Relaxed crystal structures

MnFeCoRh (F-43m), relaxed in r2SCAN:
{"group": "F-43m", "cell": {"a": 5.886}, "sites": [["Fe", "4a", 0, 0, 0], ["Mn", "4b", 0.5, 0.5, 0.5], ["Co", "4c", 0.25, 0.25, 0.25], ["Rh", "4d", 0.75, 0.75, 0.75]]}
